Relaxed structures: P-3m1 PtSe2(0001) on Fm-3m K2S(111)

13 cells of PtSe2(0001) on 7 of K2S(111), with [2-750] along [2-31]; the film is strained by +2.5% and +2.5% in the plane and −3.5% along its normal. The learned potential PET-MAD placed the film on the substrate, for up to three pairs of terminations. DFT then relaxed up to 6 Å on each side of the interface, with the rest of the substrate held and the rest of the film rigid, and the same atoms of each slab alone.

The interface (70 K, 39 Pt, 35 S and 78 Se atoms), relaxed in r2SCAN+rVV10:
222
Lattice="-2.6041 13.5312 0 -10.4163 -9.0208 0 0 0 48" pbc="T T F"
K -10.413 -3.002 6.541
K -5.205 -3.002 6.541
K -7.809 1.509 6.541
K -2.6 1.509 6.541
K -10.413 6.019 6.541
K -5.205 6.019 6.541
K -2.6 10.53 6.541
S -10.41 -6.008 7.593
S -7.806 -1.498 7.593
S -2.598 -1.498 7.593
S -10.41 3.012 7.593
S -5.202 3.012 7.593
S -7.806 7.523 7.593
S -2.598 7.523 7.593
K -10.406 -9.011 8.674
K -7.801 -4.501 8.674
K -10.406 0.009 8.674
K -5.197 0.009 8.674
K -7.801 4.52 8.674
K -2.593 4.52 8.674
K -5.197 9.03 8.674
K -10.421 -6.016 10.794
K -7.817 -1.505 10.794
K -2.608 -1.505 10.794
K -10.421 3.005 10.794
K -5.213 3.005 10.794
K -7.817 7.516 10.794
K -2.608 7.516 10.794
S -7.812 -4.51 11.836
S -10.416 0 11.836
S -5.208 0 11.836
S 0 0 11.836
S -7.812 4.51 11.836
S -2.604 4.51 11.836
S -5.208 9.021 11.836
K -10.416 -3.007 12.899
K -5.208 -3.007 12.899
K -7.812 1.503 12.899
K -2.604 1.504 12.899
K -10.416 6.014 12.899
K -5.208 6.014 12.899
K -2.604 10.524 12.899
K -7.812 -4.51 15.025
K -10.416 0 15.025
K -5.208 0 15.025
K 0 0 15.025
K -7.812 4.51 15.025
K -2.604 4.51 15.025
K -5.208 9.021 15.025
S -10.416 -3.007 16.088
S -5.208 -3.007 16.088
S -7.812 1.503 16.088
S -2.604 1.504 16.088
S -10.416 6.014 16.088
S -5.208 6.014 16.088
S -2.604 10.524 16.088
K -10.416 -6.014 17.151
K -7.812 -1.504 17.151
K -2.604 -1.504 17.151
K -10.416 3.007 17.151
K -5.208 3.007 17.151
K -7.812 7.517 17.151
K -2.604 7.517 17.151
K -10.416 -3.007 19.277
K -5.208 -3.007 19.277
K -7.812 1.503 19.277
K -2.604 1.504 19.277
K -10.416 6.014 19.277
K -5.208 6.014 19.277
K -2.604 10.524 19.277
S -10.416 -6.014 20.34
S -7.812 -1.504 20.34
S -2.604 -1.504 20.34
S -10.416 3.007 20.34
S -5.208 3.007 20.34
S -7.812 7.517 20.34
S -2.604 7.517 20.34
K -7.814 -4.511 21.413
K -10.414 0 21.409
K -5.206 0 21.404
K -0.001 -0.001 21.411
K -7.811 4.511 21.411
K -2.603 4.51 21.409
K -5.209 9.024 21.407
K -2.585 7.52 23.542
K -10.434 -6.002 23.561
K -7.817 -1.518 23.551
K -2.6 -1.502 23.551
K -10.422 2.984 23.572
K -5.184 3.005 23.563
K -7.808 7.542 23.575
S -7.821 -4.489 24.591
S -10.42 -0.015 24.593
S -5.189 0.001 24.566
S -7.798 4.508 24.567
S -2.586 4.508 24.593
S -5.209 9.036 24.575
S -2.619 13.515 24.578
K -10.453 6.019 25.583
K -7.774 1.447 25.662
K -5.149 6.053 25.66
K -10.437 -2.995 25.838
K -5.204 -2.94 25.775
K -2.599 1.479 25.797
K -2.633 10.486 25.769
Se -8.847 -4.211 28.648
Se -2.848 -1.416 28.608
Se -6.66 -1.068 28.624
Se -10.458 -0.711 28.629
Se -0.631 1.708 28.644
Se -4.48 2.063 28.644
Se -2.263 5.175 28.625
Se -3.858 8.64 28.629
Se -8.27 2.427 28.714
Se -12.041 2.772 28.671
Se -6.085 5.513 28.716
Se -9.845 5.862 28.737
Se -7.658 8.957 28.673
Pt -9.062 -6.389 29.943
Pt -6.855 -3.267 29.91
Pt -10.664 -2.92 29.902
Pt -0.85 -0.49 29.903
Pt -4.654 -0.146 29.888
Pt -8.46 0.201 29.92
Pt -2.453 2.977 29.899
Pt -4.053 6.447 29.922
Pt -1.851 9.572 29.906
Pt -5.655 9.918 29.899
Pt -6.258 3.322 29.958
Pt -10.064 3.674 29.977
Pt -7.858 6.794 29.98
Se -4.849 -2.337 31.14
Se -8.661 -2 31.148
Se -2.657 0.778 31.137
Se -2.046 7.376 31.146
Se -3.657 10.844 31.143
Se -7.067 -5.447 31.195
Se -10.878 -5.113 31.153
Se -6.447 1.107 31.168
Se -10.268 1.454 31.18
Se -4.239 4.25 31.171
Se -8.054 4.592 31.231
Se -11.889 4.944 31.192
Se -5.84 7.738 31.181
Se -8.86 -4.189 33.695
Se -2.85 -1.414 33.695
Se -6.656 -1.067 33.695
Se -10.462 -0.72 33.695
Se -0.647 1.709 33.695
Se -4.453 2.056 33.695
Se -8.259 2.403 33.695
Se -12.065 2.75 33.695
Se -2.249 5.178 33.695
Se -6.055 5.525 33.695
Se -9.861 5.872 33.695
Se -3.852 8.648 33.695
Se -7.658 8.995 33.695
Pt -9.06 -6.387 34.948
Pt -6.857 -3.264 34.948
Pt -10.663 -2.917 34.948
Pt -0.847 -0.489 34.948
Pt -4.653 -0.142 34.948
Pt -8.459 0.205 34.948
Pt -2.45 2.981 34.948
Pt -6.256 3.328 34.948
Pt -10.062 3.675 34.948
Pt -4.052 6.45 34.948
Pt -7.858 6.797 34.948
Pt -1.849 9.573 34.948
Pt -5.655 9.92 34.948
Se -7.056 -5.462 36.201
Se -10.863 -5.115 36.201
Se -4.853 -2.34 36.201
Se -8.659 -1.993 36.201
Se -2.65 0.783 36.201
Se -6.456 1.13 36.201
Se -10.261 1.477 36.201
Se -4.252 4.253 36.201
Se -8.058 4.599 36.201
Se -11.864 4.947 36.201
Se -2.049 7.375 36.201
Se -5.855 7.722 36.201
Se -3.651 10.845 36.201
Se -8.858 -4.191 38.848
Se -2.848 -1.415 38.848
Se -6.654 -1.068 38.848
Se -10.46 -0.721 38.848
Se -0.645 1.708 38.848
Se -4.451 2.055 38.848
Se -8.257 2.402 38.848
Se -12.063 2.749 38.848
Se -2.247 5.177 38.848
Se -6.053 5.524 38.848
Se -9.859 5.871 38.848
Se -3.85 8.647 38.848
Se -7.656 8.994 38.848
Pt -9.057 -6.389 40.086
Pt -6.853 -3.266 40.086
Pt -10.659 -2.919 40.086
Pt -0.844 -0.49 40.086
Pt -4.65 -0.143 40.086
Pt -8.456 0.204 40.086
Pt -2.446 2.979 40.086
Pt -6.252 3.326 40.086
Pt -10.058 3.673 40.086
Pt -4.049 6.449 40.086
Pt -7.855 6.796 40.086
Pt -1.845 9.571 40.086
Pt -5.651 9.918 40.086
Se -7.054 -5.464 41.342
Se -10.86 -5.117 41.342
Se -4.85 -2.341 41.342
Se -8.656 -1.994 41.342
Se -2.647 0.782 41.342
Se -6.453 1.128 41.342
Se -10.259 1.476 41.342
Se -4.249 4.251 41.342
Se -8.055 4.598 41.342
Se -11.861 4.945 41.342
Se -2.046 7.374 41.342
Se -5.852 7.721 41.342
Se -3.648 10.843 41.342

The strained slab of P-3m1 PtSe2(0001) alone (39 Pt and 78 Se atoms), relaxed in r2SCAN+rVV10:
117
Lattice="-2.6041 13.5312 0 -10.4163 -9.0208 0 0 0 25.92" pbc="T T F"
Se -8.86 -4.195 6.565
Se -2.85 -1.419 6.565
Se -6.656 -1.072 6.565
Se -10.462 -0.725 6.565
Se -0.647 1.704 6.565
Se -4.453 2.05 6.565
Se -8.259 2.397 6.565
Se -12.065 2.744 6.565
Se -2.249 5.173 6.565
Se -6.055 5.52 6.565
Se -9.861 5.867 6.565
Se -3.852 8.643 6.565
Se -7.658 8.99 6.565
Pt -9.06 -6.391 7.821
Pt -6.857 -3.269 7.821
Pt -10.663 -2.922 7.821
Pt -0.847 -0.493 7.821
Pt -4.653 -0.146 7.821
Pt -8.459 0.201 7.821
Pt -2.45 2.976 7.821
Pt -6.256 3.323 7.821
Pt -10.062 3.67 7.821
Pt -4.052 6.446 7.821
Pt -7.858 6.793 7.821
Pt -1.849 9.569 7.821
Pt -5.655 9.915 7.821
Se -7.058 -5.467 9.061
Se -10.864 -5.12 9.061
Se -4.854 -2.344 9.061
Se -8.66 -1.998 9.061
Se -2.651 0.778 9.061
Se -6.457 1.125 9.061
Se -10.263 1.472 9.061
Se -4.253 4.248 9.061
Se -8.059 4.595 9.061
Se -11.865 4.942 9.061
Se -2.05 7.37 9.061
Se -5.856 7.717 9.061
Se -3.652 10.84 9.061
Se -8.856 -4.183 11.709
Se -2.847 -1.408 11.709
Se -6.653 -1.061 11.709
Se -10.459 -0.714 11.709
Se -0.643 1.715 11.709
Se -4.449 2.062 11.709
Se -8.255 2.409 11.709
Se -12.061 2.756 11.709
Se -2.246 5.184 11.709
Se -6.052 5.531 11.709
Se -9.858 5.878 11.709
Se -3.848 8.654 11.709
Se -7.654 9.001 11.709
Pt -9.057 -6.381 12.962
Pt -6.853 -3.258 12.962
Pt -10.659 -2.911 12.962
Pt -0.844 -0.483 12.962
Pt -4.65 -0.136 12.962
Pt -8.456 0.211 12.962
Pt -2.446 2.987 12.962
Pt -6.252 3.334 12.962
Pt -10.058 3.681 12.962
Pt -4.049 6.456 12.962
Pt -7.855 6.803 12.962
Pt -1.845 9.579 12.962
Pt -5.651 9.926 12.962
Se -7.053 -5.456 14.214
Se -10.859 -5.109 14.214
Se -4.849 -2.334 14.214
Se -8.656 -1.987 14.214
Se -2.646 0.789 14.214
Se -6.452 1.136 14.214
Se -10.258 1.483 14.214
Se -4.249 4.259 14.214
Se -8.055 4.606 14.214
Se -11.861 4.953 14.214
Se -2.045 7.381 14.214
Se -5.851 7.728 14.214
Se -3.648 10.851 14.214
Se -8.854 -4.184 16.861
Se -2.845 -1.409 16.861
Se -6.651 -1.062 16.861
Se -10.457 -0.715 16.861
Se -0.641 1.714 16.861
Se -4.447 2.061 16.861
Se -8.253 2.408 16.861
Se -12.059 2.755 16.861
Se -2.244 5.183 16.861
Se -6.05 5.53 16.861
Se -9.856 5.877 16.861
Se -3.846 8.653 16.861
Se -7.652 9 16.861
Pt -9.053 -6.382 18.1
Pt -6.85 -3.26 18.1
Pt -10.656 -2.913 18.1
Pt -0.84 -0.484 18.1
Pt -4.646 -0.137 18.1
Pt -8.452 0.21 18.1
Pt -12.258 0.557 18.1
Pt -2.443 2.985 18.1
Pt -6.249 3.332 18.1
Pt -10.055 3.679 18.1
Pt -4.045 6.455 18.1
Pt -7.851 6.802 18.1
Pt -5.648 9.924 18.1
Se -7.05 -5.457 19.355
Se -10.856 -5.111 19.355
Se -4.847 -2.335 19.355
Se -8.653 -1.988 19.355
Se -2.643 0.788 19.355
Se -6.449 1.135 19.355
Se -10.255 1.482 19.355
Se -4.246 4.257 19.355
Se -8.052 4.604 19.355
Se -11.858 4.951 19.355
Se -2.042 7.38 19.355
Se -5.848 7.727 19.355
Se -3.645 10.849 19.355
